Relaxed structures: P6/mmm ThIr5(10-10) on Fm-3m TaN(100)

3 cells of ThIr5(10-10) on 7 of TaN(100), with [1-21-3] along [01-3]; the film is strained by +1.6% and −3.3% in the plane and +1.1% along its normal. The learned potential PET-MAD placed the film on the substrate, for up to three pairs of terminations. DFT then relaxed up to 6 Å on each side of the interface, with the rest of the substrate held and the rest of the film rigid, and the same atoms of each slab alone.

The interface (45 Ir, 42 N, 42 Ta and 9 Th atoms), relaxed in r2SCAN+rVV10:
138
Lattice="3.1032 6.2063 0 -9.3095 3.1032 0 0 0 40.32" pbc="T T F"
N -6.484 3.003 7.356
N -3.381 3.003 7.356
N -0.277 3.003 7.356
N -6.484 6.106 7.356
N -3.381 6.106 7.356
N -0.277 6.106 7.356
N 2.826 6.106 7.356
Ta -1.831 1.448 7.718
Ta -8.037 4.551 7.718
Ta -4.934 4.551 7.718
Ta -1.831 4.551 7.718
Ta 1.272 4.551 7.718
Ta -4.934 7.654 7.718
Ta -1.831 7.654 7.718
Ta -6.444 3.025 9.643
Ta -3.341 3.025 9.643
Ta -0.238 3.025 9.643
Ta -6.444 6.128 9.643
Ta -3.341 6.128 9.643
Ta -0.238 6.128 9.643
Ta 2.865 6.128 9.643
N -1.789 1.476 9.894
N -7.995 4.58 9.894
N -4.892 4.58 9.894
N -1.789 4.58 9.894
N 1.314 4.58 9.894
N -4.892 7.683 9.894
N -1.789 7.683 9.894
N -6.507 3.011 11.898
N -3.404 3.011 11.898
N -0.301 3.011 11.898
N -6.507 6.114 11.898
N -3.404 6.114 11.898
N -0.301 6.114 11.898
N 2.802 6.114 11.898
Ta -1.844 1.462 12.109
Ta -8.05 4.565 12.109
Ta -4.947 4.565 12.109
Ta -1.844 4.565 12.109
Ta 1.259 4.565 12.109
Ta -4.947 7.668 12.109
Ta -1.844 7.668 12.109
Ta -6.531 2.736 14.122
Ta -0.174 2.866 14.135
Ta -6.708 6.002 14.111
Ta -0.06 6.182 14.103
Ta -3.385 3.292 14.182
N -8.018 4.253 14.209
N -5.173 4.53 14.207
N 1.198 4.489 14.243
N -1.607 4.611 14.197
Ta -3.391 6.127 14.226
N -5.206 7.596 14.224
N -1.62 7.671 14.188
N -1.967 1.731 14.264
Ta 2.684 6.109 14.394
N -0.315 3.084 16.347
Ta -1.922 4.526 16.321
Ta -8.19 4.611 16.336
Ta -4.854 4.633 16.311
N -6.53 6.089 16.342
Ta -1.931 7.621 16.287
Ta -1.755 1.389 16.387
N -3.413 2.957 16.448
N -6.511 3.05 16.431
Ta 1.319 4.67 16.377
N -0.297 6.119 16.396
Ta -4.863 7.601 16.375
N -3.359 6.093 16.634
N 2.917 6.051 16.67
N -4.967 4.544 18.383
N -1.775 4.505 18.444
N -8.113 4.709 18.413
N -1.84 7.6 18.405
N -1.837 1.528 18.495
N 1.284 4.523 18.465
N -4.907 7.559 18.501
Ta -6.406 2.933 18.715
Ta -0.323 6.112 18.889
Ta -3.495 2.959 19.021
Ta -6.503 6.08 19.072
Ta -3.366 6.057 19.091
Ta 2.847 6.144 19.072
Ta -0.288 3.004 19.23
Ir -7.374 3.823 20.824
Ir 0.899 5.688 21.038
Ir -3.233 4.378 21.08
Ir -5.215 2.713 21.21
Ir -1.62 6.388 21.162
Ir 1.494 3.185 21.334
Ir -5.377 5.548 21.29
Ir -0.431 1.359 21.381
Ir -5.935 8.122 21.452
Ir -0.913 3.936 21.746
Ir -2.821 1.957 21.86
Ir -3.761 7.181 22.48
Ir -4.721 1.59 23.67
Ir -6.003 6.535 23.669
Ir -0.836 2.442 23.794
Th -7.481 3.659 23.83
Th -3.413 4.443 24.019
Th 0.837 5.584 23.961
Ir -3.845 7.187 25.044
Ir 1.292 2.989 25.239
Ir -2.805 1.914 25.363
Ir -0.493 1.171 26.092
Ir -5.145 2.725 26.097
Ir -1.007 3.759 26.097
Ir -5.665 5.309 26.092
Ir -1.527 6.343 26.092
Ir -6.179 7.897 26.097
Ir -7.474 3.505 26.876
Ir -3.337 4.539 26.876
Ir 0.801 5.573 26.876
Th -2.839 1.887 28.32
Th 1.298 2.921 28.32
Th -3.873 7.059 28.32
Ir -5.417 4.058 28.415
Ir -1.279 5.093 28.415
Ir 2.858 6.127 28.415
Ir -7.45 3.397 29.867
Ir -3.312 4.431 29.867
Ir 0.825 5.465 29.867
Ir -5.087 2.422 30.47
Ir -0.95 3.457 30.47
Ir -6.121 7.594 30.47
Ir -0.433 0.894 30.928
Ir -5.604 5.032 30.928
Ir -1.467 6.066 30.928
Ir -2.785 1.775 31.544
Ir 1.353 2.81 31.544
Ir -3.819 6.947 31.544
Th -7.436 3.299 32.74
Th -3.299 4.334 32.74
Th 0.839 5.368 32.74
Ir -0.8 2.648 32.97
Ir -5.972 6.786 32.97
Ir -1.834 7.82 32.97

The slab of Fm-3m TaN(100) alone (42 N and 42 Ta atoms), relaxed in r2SCAN+rVV10:
84
Lattice="3.1032 6.2063 0 -9.3095 3.1032 0 0 0 25.6" pbc="T T F"
N -6.484 3.003 7.026
N -3.381 3.003 7.026
N -0.277 3.003 7.026
N -6.484 6.106 7.026
N -3.381 6.106 7.026
N -0.277 6.106 7.026
N 2.826 6.106 7.026
Ta -1.831 1.448 7.387
Ta -8.037 4.551 7.387
Ta -4.934 4.551 7.387
Ta -1.831 4.551 7.387
Ta 1.272 4.551 7.387
Ta -4.934 7.654 7.387
Ta -1.831 7.654 7.387
Ta -6.444 3.025 9.312
Ta -3.341 3.025 9.312
Ta -0.238 3.025 9.312
Ta -6.444 6.128 9.312
Ta -3.341 6.128 9.312
Ta -0.238 6.128 9.312
Ta 2.865 6.128 9.312
N -1.789 1.476 9.564
N -7.995 4.58 9.564
N -4.892 4.58 9.564
N -1.789 4.58 9.564
N 1.314 4.58 9.564
N -4.892 7.683 9.564
N -1.789 7.683 9.564
N -6.507 3.011 11.567
N -3.404 3.011 11.567
N -0.301 3.011 11.567
N -6.507 6.114 11.567
N -3.404 6.114 11.567
N -0.301 6.114 11.567
N 2.802 6.114 11.567
Ta -1.844 1.462 11.779
Ta -8.05 4.565 11.779
Ta -4.947 4.565 11.779
Ta -1.844 4.565 11.779
Ta 1.259 4.565 11.779
Ta -4.947 7.668 11.779
Ta -1.844 7.668 11.779
Ta -9.273 3.153 13.749
Ta -3.064 3.152 13.748
Ta -6.165 6.255 13.749
Ta -6.167 3.15 13.751
Ta 0.039 3.153 13.752
Ta -3.065 6.257 13.751
Ta 0.039 6.254 13.75
N -4.624 1.597 14.063
N -1.525 1.6 14.063
N -7.729 4.702 14.062
N -4.626 4.7 14.062
N -1.526 4.703 14.063
N 1.582 4.699 14.063
N -4.628 7.807 14.063
N -6.255 3.103 16.028
N -3.154 3.107 16.024
N -0.052 3.107 16.029
N -6.255 6.204 16.023
N -3.156 6.214 16.026
N -0.048 6.203 16.025
N 3.05 6.215 16.025
Ta -1.615 1.555 16.271
Ta -7.813 4.657 16.271
Ta -4.708 4.656 16.27
Ta -1.611 4.66 16.271
Ta 1.503 4.654 16.271
Ta -4.719 7.763 16.27
Ta -1.603 7.757 16.271
Ta -0.001 0.019 18.189
Ta -6.207 3.123 18.19
Ta -3.105 3.121 18.19
Ta 0 3.121 18.19
Ta -6.209 6.223 18.189
Ta -3.103 6.224 18.189
Ta -0.003 6.225 18.189
N -4.666 1.572 18.598
N -1.559 1.57 18.594
N -7.767 4.673 18.598
N -4.664 4.675 18.595
N -1.559 4.671 18.596
N 1.541 4.676 18.596
N -4.662 7.774 18.593

The strained slab of P6/mmm ThIr5(10-10) alone (45 Ir and 9 Th atoms), relaxed in r2SCAN+rVV10:
54
Lattice="3.1032 6.2063 0 -9.3095 3.1032 0 0 0 25.6" pbc="T T F"
Ir -8.057 3.36 6.798
Ir -3.92 4.394 6.798
Ir 0.218 5.428 6.798
Ir -3.376 1.808 7.11
Ir 0.762 2.843 7.11
Ir -4.41 6.981 7.108
Ir -1.045 1.038 7.51
Ir -5.724 2.63 7.479
Ir -1.586 3.664 7.479
Ir -6.217 5.176 7.51
Ir -2.08 6.21 7.51
Ir -6.758 7.802 7.479
Ir -0.62 2.55 9.568
Ir -5.792 6.688 9.568
Ir -1.654 7.722 9.568
Th -7.592 3.496 9.672
Th -3.455 4.531 9.672
Th 0.683 5.565 9.672
Ir -2.701 1.999 11.009
Ir 1.437 3.034 11.009
Ir -3.735 7.171 11.009
Ir -0.4 1.21 11.9
Ir -5.052 2.764 11.904
Ir -0.914 3.798 11.904
Ir -5.572 5.348 11.9
Ir -1.434 6.382 11.9
Ir -6.086 7.936 11.904
Ir -7.381 3.543 12.683
Ir -3.244 4.578 12.683
Ir 0.894 5.612 12.683
Th -2.746 1.926 14.128
Th 1.391 2.96 14.128
Th -3.78 7.098 14.128
Ir -5.324 4.097 14.223
Ir -1.186 5.132 14.223
Ir 2.951 6.166 14.223
Ir -7.357 3.435 15.675
Ir -3.219 4.47 15.675
Ir 0.918 5.504 15.675
Ir -4.994 2.461 16.278
Ir -0.857 3.495 16.278
Ir -6.028 7.633 16.278
Ir -0.34 0.933 16.736
Ir -5.511 5.07 16.736
Ir -1.374 6.105 16.736
Ir -2.692 1.814 17.352
Ir -7.864 5.952 17.352
Ir -3.726 6.986 17.352
Th -7.343 3.338 18.548
Th -3.206 4.372 18.548
Th 0.932 5.407 18.548
Ir -4.844 1.653 18.777
Ir -0.707 2.687 18.777
Ir -5.879 6.824 18.777

The interface (45 Ir, 42 N, 42 Ta and 9 Th atoms), relaxed in r2SCAN+rVV10:
138
Lattice="3.1032 6.2063 0 -9.3095 3.1032 0 0 0 40.32" pbc="T T F"
N -6.484 3.003 7.348
N -3.381 3.003 7.348
N -0.277 3.003 7.348
N -6.484 6.106 7.348
N -3.381 6.106 7.348
N -0.277 6.106 7.348
N 2.826 6.106 7.348
Ta -1.831 1.448 7.709
Ta -8.037 4.551 7.709
Ta -4.934 4.551 7.709
Ta -1.831 4.551 7.709
Ta 1.272 4.551 7.709
Ta -4.934 7.654 7.709
Ta -1.831 7.654 7.709
Ta -6.444 3.025 9.635
Ta -3.341 3.025 9.635
Ta -0.238 3.025 9.635
Ta -6.444 6.128 9.635
Ta -3.341 6.128 9.635
Ta -0.238 6.128 9.635
Ta 2.865 6.128 9.635
N -1.789 1.476 9.886
N -7.995 4.58 9.886
N -4.892 4.58 9.886
N -1.789 4.58 9.886
N 1.314 4.58 9.886
N -4.892 7.683 9.886
N -1.789 7.683 9.886
N -6.507 3.011 11.889
N -3.404 3.011 11.889
N -0.301 3.011 11.889
N -6.507 6.114 11.889
N -3.404 6.114 11.889
N -0.301 6.114 11.889
N 2.802 6.114 11.889
Ta -1.844 1.462 12.101
Ta -8.05 4.565 12.101
Ta -4.947 4.565 12.101
Ta -1.844 4.565 12.101
Ta 1.259 4.565 12.101
Ta -4.947 7.668 12.101
Ta -1.844 7.668 12.101
Ta -9.274 3.103 14.075
Ta -6.194 3.108 14.078
Ta -3.071 3.124 14.069
Ta 0.032 3.092 14.085
Ta -3.075 6.136 14.086
Ta -6.167 6.192 14.07
Ta 0.034 6.161 14.092
N -1.54 7.738 14.255
N -1.561 1.538 14.392
N -4.656 4.624 14.402
N -1.517 4.619 14.432
N 1.588 4.628 14.398
N -7.739 4.655 14.416
N -4.618 7.733 14.366
N -3.217 3.102 16.33
N -3.093 6.161 16.337
N 3.049 6.184 16.274
N -6.189 3.104 16.38
N 0.008 3.058 16.402
N -6.241 6.135 16.435
N -0.063 6.087 16.38
Ta -1.584 7.718 16.405
Ta -1.667 1.565 16.581
Ta -7.783 4.583 16.607
Ta 1.603 4.586 16.605
Ta -4.669 7.691 16.578
Ta -1.596 4.539 16.659
Ta -4.69 4.717 16.679
Ta 0.051 0.104 18.422
N -1.614 7.722 18.47
Ta -3.104 6.008 18.627
Ta 0.126 6.433 18.628
Ta -6.473 2.729 18.655
Ta -3.045 3.093 18.675
Ta -0.001 3.109 18.654
Ta -6.1 6.397 18.73
N -4.835 4.417 18.766
N 1.529 4.834 18.801
N -1.397 1.588 18.945
N -7.647 4.737 18.915
N -1.397 4.707 18.909
N -5.096 8.293 19.725
Ir -7.898 5.779 20.927
Ir -3.956 7.095 20.88
Ir -2.896 1.766 20.972
Th -5.234 4.052 21.285
Th -1.326 4.851 21.437
Th 2.5 5.676 21.405
Ir -1.832 7.541 22.431
Ir -0.813 2.18 22.461
Ir -5.954 6.413 22.696
Ir -7.809 4.573 23.341
Ir -3.557 5.676 23.28
Ir -3.075 3.032 23.423
Ir 0.924 4.005 23.353
Ir -4.126 8.22 23.422
Ir 0.412 6.687 23.473
Ir -5.434 3.857 24.158
Ir 2.806 5.85 24.202
Ir -1.329 4.86 24.353
Th -0.799 2.234 25.724
Ir -7.525 3.357 25.677
Ir -3.429 4.373 25.692
Ir 0.778 5.347 25.705
Th -5.974 6.402 25.766
Th -1.852 7.495 25.751
Ir -5.458 3.83 27.248
Ir -1.321 4.865 27.248
Ir 2.817 5.899 27.248
Ir -3.133 3.051 28.028
Ir 1.005 4.086 28.028
Ir -7.784 4.605 28.032
Ir -3.647 5.639 28.032
Ir 0.491 6.674 28.032
Ir -4.167 8.223 28.028
Ir -0.803 2.279 28.846
Ir -5.974 6.416 28.846
Ir -1.837 7.451 28.846
Th -5.469 3.824 30.194
Th -1.331 4.858 30.194
Th 2.806 5.893 30.194
Ir -2.871 1.762 30.36
Ir 1.267 2.796 30.36
Ir -3.905 6.934 30.36
Ir -0.807 2.262 32.367
Ir -5.979 6.4 32.367
Ir -1.842 7.434 32.367
Ir -3.146 3.108 32.524
Ir 0.992 4.142 32.524
Ir -7.775 4.531 32.519
Ir -3.638 5.565 32.519
Ir 0.5 6.599 32.519
Ir -4.18 8.28 32.524
Ir -5.462 3.814 33.022
Ir -1.324 4.849 33.022
Ir 2.813 5.883 33.022

The strained slab of P6/mmm ThIr5(10-10) alone (45 Ir and 9 Th atoms), relaxed in r2SCAN+rVV10:
54
Lattice="3.1032 6.2063 0 -9.3095 3.1032 0 0 0 25.6" pbc="T T F"
Ir -2.978 2.049 6.803
Ir 1.114 3.084 6.787
Ir -4.003 7.225 6.781
Th -5.524 3.921 7.114
Th -1.387 4.956 7.091
Th 2.753 6.035 7.096
Ir -6.058 6.549 8.175
Ir -1.916 7.548 8.235
Ir -0.88 2.396 8.266
Ir -7.85 4.769 9.064
Ir -3.752 5.789 9.065
Ir 0.402 6.827 9.071
Ir -3.185 3.152 9.218
Ir 0.974 4.196 9.208
Ir -4.221 8.324 9.203
Ir -5.534 3.973 9.913
Ir -1.397 5.018 9.887
Ir 2.744 6.077 9.899
Ir -7.609 3.492 11.415
Ir -3.471 4.546 11.414
Ir 0.667 5.558 11.413
Th -0.885 2.472 11.527
Th -6.057 6.6 11.498
Th -1.925 7.628 11.515
Ir -5.546 4.046 12.972
Ir -1.408 5.08 12.972
Ir 2.729 6.115 12.972
Ir -3.22 3.267 13.752
Ir 0.917 4.301 13.752
Ir -7.872 4.82 13.757
Ir -3.735 5.855 13.757
Ir 0.403 6.889 13.757
Ir -4.255 8.438 13.752
Ir -0.89 2.494 14.57
Ir -6.062 6.632 14.57
Ir -1.925 7.666 14.57
Th -5.556 4.039 15.919
Th -1.419 5.074 15.919
Th 2.719 6.108 15.919
Ir -2.958 1.977 16.084
Ir 1.179 3.012 16.084
Ir -3.993 7.149 16.084
Ir -0.895 2.478 18.091
Ir -6.067 6.615 18.091
Ir -1.93 7.65 18.091
Ir -3.234 3.323 18.248
Ir 0.904 4.358 18.248
Ir -7.863 4.746 18.244
Ir -3.726 5.78 18.244
Ir 0.412 6.815 18.244
Ir -4.268 8.495 18.248
Ir -5.549 4.03 18.747
Ir -1.412 5.064 18.747
Ir 2.726 6.099 18.747
